Relaxed crystal structures

BiScSe (Pnma), relaxed in r2SCAN:
{"group": "Pnma", "cell": {"a": 6.892, "b": 3.776, "c": 12.058}, "sites": [["Bi", "4c", 0.1591, 0.25, 0.0319], ["Sc", "4c", 0.7925, 0.25, 0.1895], ["Se", "4c", -0.0072, 0.75, 0.3036]]}

Zn2WO4 (C2/c), relaxed in r2SCAN:
{"group": "C2/c", "cell": {"a": 7.924, "b": 10.906, "c": 4.787, "beta": 115.23}, "sites": [["Zn", "8f", 0.1433, 0.1192, 0.4662], ["W", "4e", 0, 0.6029, 0.25], ["O", "8f", 0.1522, 0.4502, 0.1577], ["O", "8f", 0.1512, 0.2948, 0.676]]}

Zn2WO4 (Imm2), relaxed in r2SCAN:
{"group": "Imm2", "cell": {"a": 6.125, "b": 5.682, "c": 8.899}, "sites": [["W", "4d", 0, 0.2129, 0], ["Zn", "2a", 0, 0, 0.3774], ["Zn", "2b", 0, 0.5, 0.6427], ["Zn", "4c", 0.2525, 0, 0.7358], ["O", "4d", 0, 0.2518, 0.2213], ["O", "4d", 0, 0.2322, 0.776], ["O", "4c", 0.2645, 0, 0.9922], ["O", "4c", 0.2725, 0, 0.5005]]}

Ga2Se5 (C2/m), relaxed in r2SCAN:
{"group": "C2/m", "cell": {"a": 12.935, "b": 3.793, "c": 9.422, "beta": 126.69}, "sites": [["Ga", "4i", 0.3759, 0, 0.6042], ["Se", "2a", 0, 0, 0], ["Se", "4i", 0.1798, 0, 0.5956], ["Se", "4i", 0.4227, 0, 0.1172]]}

Ga2Se5 (I4/m), relaxed in r2SCAN:
{"group": "I4/m", "cell": {"a": 7.413, "c": 6.455}, "sites": [["Ga", "4d", 0, 0.5, 0.25], ["Se", "2a", 0, 0, 0], ["Se", "8h", 0.1667, 0.3194, 0]]}
